Relaxed structures: R-3m RbLuS2(0001) on F-43m ZnS(110)

6 cells of RbLuS2(0001) on 4 of ZnS(110), with [11-20] along [1-10]; the film is strained by +4.7% and −3.8% in the plane and +0.2% along its normal. The learned potential PET-MAD placed the film on the substrate, for up to three pairs of terminations. DFT then relaxed up to 6 Å on each side of the interface, with the rest of the substrate held and the rest of the film rigid, and the same atoms of each slab alone.

The interface (18 Lu, 18 Rb, 76 S and 40 Zn atoms), relaxed in r2SCAN+rVV10:
152
Lattice="3.7975 0 0 0 21.4819 0 0 0 56" pbc="T T F"
S 3.796 4.121 6.877
S 3.796 9.491 6.877
S 3.796 14.861 6.877
S 3.796 20.232 6.877
Zn 1.896 3.067 7.442
Zn 1.896 8.438 7.442
Zn 1.896 13.809 7.442
Zn 1.896 19.179 7.442
Zn 0.002 5.366 8.817
Zn 0.002 10.737 8.817
Zn 0.002 16.107 8.817
Zn 0.002 21.478 8.817
S 1.9 1.343 8.918
S 1.9 6.714 8.918
S 1.9 12.084 8.918
S 1.9 17.455 8.918
Zn 1.9 2.696 10.824
S 0.001 4.047 10.775
Zn 1.9 8.066 10.824
S 0.001 9.418 10.775
Zn 1.9 13.437 10.824
S 0.001 14.788 10.775
Zn 1.9 18.807 10.824
S 0.001 20.158 10.775
Zn 0 0 12.695
S 1.899 1.343 12.695
Zn 0 5.37 12.695
S 1.899 6.713 12.695
Zn 0 10.741 12.695
S 1.899 12.084 12.695
Zn 0 16.111 12.695
S 1.899 17.454 12.695
Zn 1.899 2.685 14.594
S 0 4.028 14.594
Zn 1.899 8.056 14.594
S 0 9.398 14.594
Zn 1.899 13.426 14.594
S 0 14.769 14.594
Zn 1.899 18.797 14.594
S 0 20.139 14.594
Zn 0 0 16.493
S 1.899 1.343 16.493
Zn 0 5.37 16.493
S 1.899 6.713 16.493
Zn 0 10.741 16.493
S 1.899 12.084 16.493
Zn 0 16.111 16.493
S 1.899 17.454 16.493
Zn 1.899 2.685 18.391
S 0 4.028 18.391
Zn 1.899 8.056 18.391
S 0 9.398 18.391
Zn 1.899 13.426 18.391
S 0 14.769 18.391
Zn 1.899 18.797 18.391
S 0 20.139 18.391
Zn 3.797 5.38 20.249
Zn 0 0.01 20.265
S 1.899 1.355 20.306
S 1.898 6.725 20.303
Zn 3.797 10.77 20.251
S 1.898 12.122 20.325
Zn 0 16.135 20.271
S 1.899 17.486 20.328
S 3.797 3.995 22.132
S 3.796 9.379 22.144
S 3.796 14.817 22.225
S 0 20.166 22.196
Zn 1.898 2.648 22.279
Zn 1.897 8.041 22.254
Zn 1.898 13.465 22.27
Zn 1.899 18.815 22.286
Zn 3.795 5.74 23.551
Zn 3.794 11.063 23.642
Zn 0 0.428 23.67
Zn 0 16.524 23.749
S 1.897 6.774 24.194
S 1.896 12.15 24.187
S 1.899 1.47 24.266
S 1.899 17.617 24.276
Rb 3.784 19.706 26.959
Rb 3.786 5.503 27.062
Rb 3.787 12.683 27.066
S 1.885 21.059 29.028
S 3.785 3.196 29.094
S 1.887 6.759 29.11
S 3.785 10.356 29.103
S 1.887 13.932 29.112
S 3.784 17.498 29.079
Lu 3.784 0.845 30.439
Lu 3.785 8.025 30.492
Lu 3.785 15.188 30.496
Lu 1.885 18.713 30.519
Lu 1.886 4.377 30.552
Lu 1.886 11.55 30.553
S 1.886 2.013 31.931
S 3.784 19.966 31.931
S 3.785 5.636 31.966
S 1.887 9.201 31.964
S 3.785 12.805 31.966
S 1.886 16.374 31.958
Rb 3.786 3.325 34.296
Rb 1.887 6.905 34.296
Rb 3.786 10.485 34.296
Rb 1.887 14.066 34.296
Rb 3.786 17.646 34.296
Rb 1.887 21.226 34.296
S 3.785 0.925 36.669
S 1.886 4.505 36.669
S 3.785 8.085 36.669
S 1.886 11.666 36.669
S 3.785 15.246 36.669
S 1.886 18.826 36.669
Lu 1.887 2.13 38.108
Lu 3.786 5.711 38.108
Lu 1.887 9.291 38.108
Lu 3.786 12.871 38.108
Lu 1.887 16.451 38.108
Lu 3.786 20.032 38.108
S 3.786 3.337 39.545
S 1.887 6.917 39.545
S 3.786 10.498 39.545
S 1.887 14.078 39.545
S 3.786 17.658 39.545
S 1.887 21.239 39.545
Rb 3.786 0.938 41.915
Rb 1.887 4.518 41.915
Rb 3.786 8.098 41.915
Rb 1.887 11.679 41.915
Rb 3.786 15.259 41.915
Rb 1.887 18.839 41.915
S 1.885 2.225 44.223
S 3.785 5.779 44.221
S 1.885 9.386 44.223
S 3.785 12.939 44.221
S 1.885 16.547 44.223
S 3.785 20.1 44.221
Lu 1.885 7.037 45.646
Lu 1.885 14.197 45.646
Lu 1.885 21.358 45.646
Lu 3.784 3.408 45.708
Lu 3.784 10.568 45.708
Lu 3.784 17.729 45.708
S 3.786 1.065 47.107
S 1.885 4.661 47.126
S 3.786 8.226 47.107
S 1.885 11.822 47.126
S 3.786 15.386 47.107
S 1.885 18.983 47.126
Rb 3.786 5.949 49.178
Rb 3.786 13.11 49.178
Rb 3.786 20.27 49.178

The strained slab of R-3m RbLuS2(0001) alone (18 Lu, 18 Rb and 36 S atoms), relaxed in r2SCAN+rVV10:
72
Lattice="3.7975 0 0 0 21.4819 0 0 0 35.84" pbc="T T F"
Rb 3.784 5.481 6.877
Rb 3.782 12.643 6.877
Rb 3.782 19.803 6.877
S 3.783 3.2 8.903
S 1.884 6.769 8.887
S 3.782 10.361 8.903
S 1.884 13.931 8.887
S 3.782 17.522 8.903
S 1.883 21.091 8.887
Lu 3.782 0.869 10.296
Lu 3.783 8.03 10.295
Lu 3.782 15.19 10.296
Lu 1.884 4.389 10.363
Lu 1.884 11.55 10.363
Lu 1.883 18.711 10.363
S 1.883 2.043 11.763
S 3.783 5.654 11.766
S 1.884 9.204 11.763
S 3.782 12.814 11.766
S 1.883 16.365 11.763
S 3.782 19.975 11.766
Rb 3.782 3.339 14.112
Rb 1.884 6.919 14.112
Rb 3.782 10.499 14.112
Rb 1.884 14.079 14.112
Rb 3.782 17.66 14.112
Rb 1.884 21.24 14.112
S 3.781 0.939 16.484
S 1.883 4.519 16.484
S 3.781 8.099 16.484
S 1.883 11.68 16.484
S 3.781 15.26 16.484
S 1.883 18.84 16.484
Lu 1.883 2.144 17.923
Lu 3.782 5.724 17.923
Lu 1.883 9.305 17.923
Lu 3.782 12.885 17.923
Lu 1.883 16.465 17.923
Lu 3.782 20.046 17.923
S 3.782 3.351 19.361
S 1.884 6.931 19.361
S 3.782 10.511 19.361
S 1.884 14.092 19.361
S 3.782 17.672 19.361
S 1.884 21.252 19.361
Rb 3.782 0.952 21.731
Rb 1.884 4.532 21.731
Rb 3.782 8.112 21.731
Rb 1.884 11.693 21.731
Rb 3.782 15.273 21.731
Rb 1.884 18.853 21.731
S 1.882 2.239 24.039
S 3.781 5.793 24.036
S 1.882 9.4 24.039
S 3.781 12.953 24.036
S 1.882 16.561 24.039
S 3.781 20.114 24.036
Lu 3.78 3.421 25.523
Lu 1.882 7.051 25.461
Lu 3.78 10.582 25.523
Lu 1.882 14.211 25.461
Lu 3.78 17.742 25.523
Lu 1.882 21.372 25.461
S 3.782 1.079 26.923
S 1.882 4.675 26.941
S 3.782 8.239 26.923
S 1.882 11.836 26.941
S 3.782 15.4 26.923
S 1.882 18.996 26.941
Rb 3.783 5.963 28.994
Rb 3.783 13.123 28.994
Rb 3.783 20.284 28.994
